Relaxed structures: P63/mmc C(0001) on Pa-3 SrN2O6(111)

19 cells of C(0001) on 1 of SrN2O6(111), with [8-1-70] along [10-1]; the film is strained by +1.5% and +1.5% in the plane and +0.4% along its normal. The learned potential PET-MAD placed the film on the substrate, for up to three pairs of terminations. DFT then relaxed up to 6 Å on each side of the interface, with the rest of the substrate held and the rest of the film rigid, and the same atoms of each slab alone.

The strained slab of P63/mmc C(0001) alone (C152), relaxed in r2SCAN+rVV10:
152
Lattice="10.8668 0 0 -5.4334 9.411 0 0 0 24" pbc="T T F"
C 4.77 0.029 6.911
C 1.907 0.357 6.911
C 0.478 0.514 6.914
C 8.484 0.848 6.911
C 7.057 1.017 6.91
C 4.196 1.35 6.912
C 2.769 1.511 6.913
C -0.093 1.837 6.91
C 9.346 2.001 6.911
C 6.485 2.341 6.912
C 5.057 2.503 6.912
C 2.191 2.832 6.911
C 0.763 2.994 6.911
C 8.774 3.325 6.912
C 7.347 3.493 6.913
C 4.481 3.825 6.909
C 3.052 3.987 6.911
C 0.191 4.316 6.913
C -1.236 4.482 6.912
C 6.769 4.813 6.91
C 5.342 4.978 6.912
C 2.478 5.31 6.912
C 1.05 5.47 6.91
C -1.806 5.806 6.911
C -3.235 5.965 6.912
C 4.767 6.3 6.912
C 3.339 6.463 6.911
C 0.479 6.793 6.913
C -0.948 6.963 6.912
C -3.808 7.288 6.913
C 5.631 7.451 6.909
C 2.766 7.785 6.913
C 1.338 7.95 6.912
C -1.522 8.286 6.911
C -2.95 8.445 6.911
C 5.053 8.771 6.912
C 3.627 8.939 6.913
C 0.763 9.273 6.912
C 3.344 0.156 10.319
C 1.916 0.319 10.32
C 9.921 0.651 10.32
C 8.493 0.816 10.321
C 5.634 1.147 10.32
C 4.206 1.31 10.322
C 1.343 1.642 10.32
C -0.085 1.804 10.318
C 7.92 2.139 10.317
C 6.492 2.301 10.318
C 3.631 2.632 10.318
C 2.204 2.795 10.32
C -0.658 3.126 10.318
C 8.781 3.292 10.319
C 5.919 3.623 10.319
C 4.492 3.788 10.319
C 1.631 4.118 10.318
C 0.202 4.28 10.316
C -2.661 4.614 10.321
C 6.776 4.778 10.32
C 3.915 5.108 10.322
C 2.488 5.274 10.318
C -0.373 5.603 10.321
C -1.8 5.769 10.318
C 6.203 6.102 10.321
C 4.775 6.262 10.321
C 1.915 6.596 10.319
C 0.488 6.758 10.321
C -2.374 7.092 10.318
C -3.802 7.255 10.32
C 4.202 7.584 10.317
C 2.775 7.749 10.316
C -0.084 8.081 10.316
C -1.512 8.245 10.319
C -4.379 8.576 10.317
C 5.06 8.739 10.318
C 2.202 9.072 10.319
C 0.775 9.236 10.319
C 4.806 0.03 13.731
C 1.947 0.36 13.731
C 0.517 0.525 13.731
C 8.524 0.856 13.731
C 7.094 1.021 13.731
C 4.234 1.351 13.731
C 2.805 1.516 13.731
C -0.055 1.846 13.731
C 9.382 2.011 13.731
C 6.522 2.341 13.731
C 5.092 2.507 13.731
C 2.233 2.837 13.731
C 0.803 3.002 13.731
C 8.81 3.332 13.731
C 7.38 3.497 13.731
C 4.52 3.827 13.731
C 3.091 3.993 13.731
C 0.231 4.323 13.731
C -1.199 4.488 13.731
C 6.808 4.818 13.731
C 5.378 4.983 13.731
C 2.519 5.313 13.731
C 1.089 5.479 13.731
C -1.771 5.809 13.731
C -3.201 5.974 13.731
C 4.806 6.304 13.731
C 3.377 6.469 13.731
C 0.517 6.799 13.731
C -0.913 6.964 13.731
C -3.773 7.295 13.731
C 5.664 7.46 13.731
C 2.805 7.79 13.731
C 1.375 7.955 13.731
C -1.485 8.285 13.731
C -2.915 8.45 13.731
C 5.092 8.781 13.731
C 3.663 8.946 13.731
C 0.803 9.276 13.731
C 3.344 0.21 17.248
C 1.914 0.375 17.248
C 9.921 0.705 17.248
C 8.491 0.87 17.248
C 5.632 1.2 17.248
C 4.202 1.365 17.248
C 1.342 1.696 17.248
C -0.088 1.861 17.248
C 7.92 2.191 17.248
C 6.49 2.356 17.248
C 3.63 2.686 17.248
C 2.2 2.851 17.248
C -0.659 3.181 17.248
C 8.777 3.347 17.248
C 5.918 3.677 17.248
C 4.488 3.842 17.248
C 1.628 4.172 17.248
C 0.198 4.337 17.248
C -2.661 4.667 17.248
C 6.776 4.832 17.248
C 3.916 5.163 17.248
C 2.486 5.328 17.248
C -0.373 5.658 17.248
C -1.803 5.823 17.248
C 6.204 6.153 17.248
C 4.774 6.318 17.248
C 1.914 6.649 17.248
C 0.484 6.814 17.248
C -2.375 7.144 17.248
C -3.805 7.309 17.248
C 4.202 7.639 17.248
C 2.772 7.804 17.248
C -0.088 8.135 17.248
C -1.517 8.3 17.248
C -4.377 8.63 17.248
C 5.06 8.795 17.248
C 2.2 9.125 17.248
C 0.77 9.29 17.248
